Relaxed point defects in ScMgAuO3 (P21/m)

Each is one defect in a periodic cell, named by the atoms that it adds and removes. Nearby atoms may have rearranged, and its site needn't be the most stable one. Unless it was free, the lattice is the bulk crystal's, which may come from another functional.

Mg in place of one Sc atom (Au24Mg25O72Sc23, charge -1), relaxed in r2SCAN:
144
Lattice="0 -12.6605 0 7.2568 -6.3303 -8.5232 9.078 -6.3303 8.5307" pbc="T T T"
Sc 6.804 -16.619 -7.142
Sc 6.802 -13.456 -7.144
Sc 6.79 -10.289 -7.146
Sc 6.802 -7.121 -7.143
O 7.761 -18.201 -6.293
O 7.759 -15.037 -6.293
O 7.748 -11.868 -6.29
O 7.748 -8.709 -6.29
Au 10.411 -19.788 -4.281
Au 4.979 -16.618 -4.296
Au 10.429 -16.62 -4.305
Au 4.98 -13.452 -4.294
Au 10.411 -13.45 -4.281
Au 4.972 -10.287 -4.29
Au 10.412 -10.289 -4.286
Au 4.979 -7.123 -4.294
Au 7.741 -18.199 -4.222
Au 7.741 -15.039 -4.222
Au 7.73 -11.872 -4.22
Au 7.731 -8.705 -4.22
O 13.205 -21.365 -2.168
O 10.397 -19.785 -2.214
O 7.755 -18.198 -2.17
O 13.203 -18.2 -2.173
O 4.963 -16.617 -2.233
O 10.402 -16.617 -2.224
O 7.755 -15.034 -2.17
O 13.203 -15.032 -2.173
O 4.97 -13.449 -2.23
O 10.397 -13.45 -2.215
O 2.315 -11.859 -2.176
O 7.748 -11.872 -2.172
O 13.205 -11.866 -2.167
O 4.963 -10.287 -2.225
O 10.396 -10.287 -2.217
O 2.315 -8.71 -2.176
O 7.748 -8.699 -2.172
O 4.97 -7.124 -2.23
O 2.321 -5.544 -2.171
O 2.321 -2.365 -2.171
Sc 11.359 -21.365 -1.367
Sc 11.36 -18.198 -1.376
Sc 5.91 -15.031 -1.36
Sc 11.36 -15.036 -1.377
Sc 11.359 -11.869 -1.367
Sc 5.909 -5.543 -1.36
Mg 14.068 -22.946 -1.294
Mg 14.065 -19.78 -1.299
Mg 8.613 -16.616 -1.3
Mg 14.061 -16.616 -1.302
Mg 14.065 -13.452 -1.299
Mg 3.187 -13.436 -1.288
Mg 8.606 -13.447 -1.293
Sc 5.905 -11.856 -1.326
Mg 3.192 -10.285 -1.261
Mg 8.6 -10.286 -1.293
Sc 5.905 -8.718 -1.326
Mg 3.187 -7.134 -1.288
Mg 8.606 -7.125 -1.293
Mg 3.182 -3.955 -1.299
O 15.022 -21.366 0.037
O 12.212 -19.783 -0.018
O 9.573 -18.201 0.036
O 15.019 -18.2 0.033
O 6.766 -16.617 -0.014
O 12.209 -16.617 -0.019
O 4.126 -15.044 0.026
O 9.573 -15.036 0.036
O 15.02 -15.036 0.034
O 1.313 -13.457 -0.024
O 6.766 -13.458 -0.016
O 12.212 -13.451 -0.018
O 4.115 -11.903 0.013
O 9.582 -11.871 0.036
O 15.022 -11.871 0.037
O 1.314 -10.285 -0.027
O 6.788 -10.287 -0.025
O 12.217 -10.287 -0.018
O 4.115 -8.676 0.012
O 9.582 -8.706 0.036
O 1.312 -7.115 -0.025
O 6.766 -7.115 -0.017
O 4.126 -5.532 0.026
O 1.319 -3.956 -0.027
Mg 13.172 -21.367 1.314
Mg 7.707 -18.21 1.314
Mg 13.165 -18.205 1.312
Mg 7.708 -15.03 1.314
Mg 13.165 -15.034 1.312
Mg 13.172 -11.872 1.314
Mg 2.325 -11.848 1.334
Mg 7.686 -11.844 1.33
Mg 2.323 -8.733 1.332
Mg 7.687 -8.734 1.33
Mg 2.283 -5.543 1.305
Mg 2.283 -2.376 1.305
Sc 10.417 -19.787 1.381
Sc 10.418 -16.619 1.38
Sc 10.416 -13.45 1.38
Sc 4.977 -13.399 1.406
Mg 4.99 -10.287 1.375
Sc 10.426 -10.288 1.379
Sc 4.976 -7.178 1.407
Sc 4.973 -3.958 1.382
O 14.033 -22.95 2.186
O 14.031 -19.784 2.186
O 11.377 -18.202 2.239
O 8.574 -16.62 2.184
O 14.023 -16.62 2.186
O 5.926 -15.031 2.239
O 11.377 -15.035 2.238
O 3.126 -13.468 2.194
O 14.031 -13.455 2.186
O 8.575 -13.445 2.181
O 11.385 -11.873 2.24
O 5.918 -11.839 2.237
O 3.182 -10.29 2.184
O 8.599 -10.289 2.197
O 5.918 -8.737 2.237
O 11.385 -8.704 2.24
O 3.125 -7.113 2.193
O 8.576 -7.134 2.181
O 5.925 -5.546 2.239
O 3.129 -3.96 2.187
Au 8.6 -16.618 4.235
Au 8.601 -13.448 4.232
Au 8.609 -10.287 4.245
Au 8.601 -7.126 4.233
Au 11.365 -18.196 4.306
Au 5.918 -15.031 4.303
Au 11.365 -15.039 4.305
Au 5.916 -11.863 4.289
Au 11.371 -11.873 4.308
Au 5.915 -8.71 4.289
Au 11.372 -8.7 4.308
Au 5.919 -5.541 4.303
O 8.596 -16.617 6.302
O 8.594 -13.453 6.299
O 8.595 -10.286 6.309
O 8.594 -7.119 6.299
Sc 9.558 -18.2 7.163
Sc 9.559 -15.033 7.162
Sc 9.554 -11.874 7.158
Sc 9.554 -8.698 7.158
